Relaxed structures from a DFT study of these cases:
- atomic Cl on the Rh(100) surface; 1.7 Cl atoms/nm²
- subsurface interstitial Cl under the Rh(100) surface; 1.7 Cl atoms/nm²

They can include metastable forms, forms that only their symmetry keeps from distorting, and reference structures, such as a clean host or a free molecule. Many lattices were held, and may come from another functional. Learned potentials proposed many of the starting structures, and made any amorphous part.

A slab (1 Cl and 48 Rh atoms), relaxed in rev-vdW-DF2 with the first 16 atoms held:
49
Lattice="7.6136 0 0 0 7.6136 0 0 0 23" pbc="T T F"
Rh 1.903 0 5.5
Rh 5.71 0 5.5
Rh 0 1.903 5.5
Rh 3.807 1.903 5.5
Rh 1.903 3.807 5.5
Rh 5.71 3.807 5.5
Rh 0 5.71 5.5
Rh 3.807 5.71 5.5
Rh 0 0 7.403
Rh 3.807 0 7.403
Rh 1.903 1.903 7.403
Rh 5.71 1.903 7.403
Rh 0 3.807 7.403
Rh 3.807 3.807 7.403
Rh 1.903 5.71 7.403
Rh 5.71 5.71 7.403
Rh 1.906 0.002 9.295
Rh 5.708 0.002 9.295
Rh 0 1.903 9.296
Rh 3.807 1.903 9.304
Rh 1.906 3.804 9.295
Rh 5.708 3.804 9.295
Rh 0 5.71 9.286
Rh 3.807 5.71 9.296
Rh 1.896 1.903 11.217
Rh 5.718 1.903 11.217
Rh 0 3.814 11.213
Rh 3.807 3.814 11.217
Rh 1.896 5.71 11.213
Rh 5.718 5.71 11.213
Rh 0 7.606 11.213
Rh 3.807 7.606 11.217
Rh 0 1.903 13.147
Rh 3.807 1.903 13.096
Rh 1.903 3.808 13.111
Rh 5.712 3.808 13.111
Rh 0 5.71 13.118
Rh 3.807 5.71 13.147
Rh 1.903 7.612 13.111
Rh 5.712 7.612 13.111
Rh 3.807 0.027 14.943
Rh 1.931 1.903 14.943
Rh 5.683 1.903 14.943
Rh 3.807 3.78 14.943
Rh 0 0.045 14.971
Rh 0 3.762 14.971
Rh 1.948 5.71 14.971
Rh 5.666 5.71 14.971
Cl 7.613 5.71 16.567

A slab (1 Cl and 48 Rh atoms), relaxed in rev-vdW-DF2 with the first 16 atoms held:
49
Lattice="7.6136 0 0 0 7.6136 0 0 0 23" pbc="T T F"
Rh 1.903 0 5.5
Rh 5.71 0 5.5
Rh 0 1.903 5.5
Rh 3.807 1.903 5.5
Rh 1.903 3.807 5.5
Rh 5.71 3.807 5.5
Rh 0 5.71 5.5
Rh 3.807 5.71 5.5
Rh 0 0 7.403
Rh 3.807 0 7.403
Rh 1.903 1.903 7.403
Rh 5.71 1.903 7.403
Rh 0 3.807 7.403
Rh 3.807 3.807 7.403
Rh 1.903 5.71 7.403
Rh 5.71 5.71 7.403
Rh 0 1.903 9.27
Rh 3.807 1.903 9.282
Rh 1.918 3.822 9.293
Rh 5.695 3.822 9.293
Rh 0 5.71 9.282
Rh 3.807 5.71 9.317
Rh 1.918 7.599 9.293
Rh 5.695 7.599 9.293
Rh 1.988 1.903 11.207
Rh 5.626 1.903 11.207
Rh 0 3.891 11.207
Rh 0 7.529 11.207
Rh 3.807 3.811 11.254
Rh 1.907 5.71 11.254
Rh 5.706 5.71 11.254
Rh 3.807 7.61 11.254
Cl 0 1.904 12.382
Rh 3.807 5.71 13.094
Rh 1.903 0 13.231
Rh 5.71 0.001 13.232
Rh 3.807 1.904 13.188
Rh 1.903 3.807 13.231
Rh 5.711 3.806 13.232
Rh 0 5.71 13.188
Rh 7.61 1.904 14.563
Rh 3.806 3.916 15.029
Rh 2.013 5.711 15.029
Rh 5.6 5.71 15.03
Rh 3.806 7.504 15.03
Rh 2.315 1.903 15.335
Rh 5.294 1.904 15.339
Rh 0 4.221 15.337
Rh 0 7.2 15.336
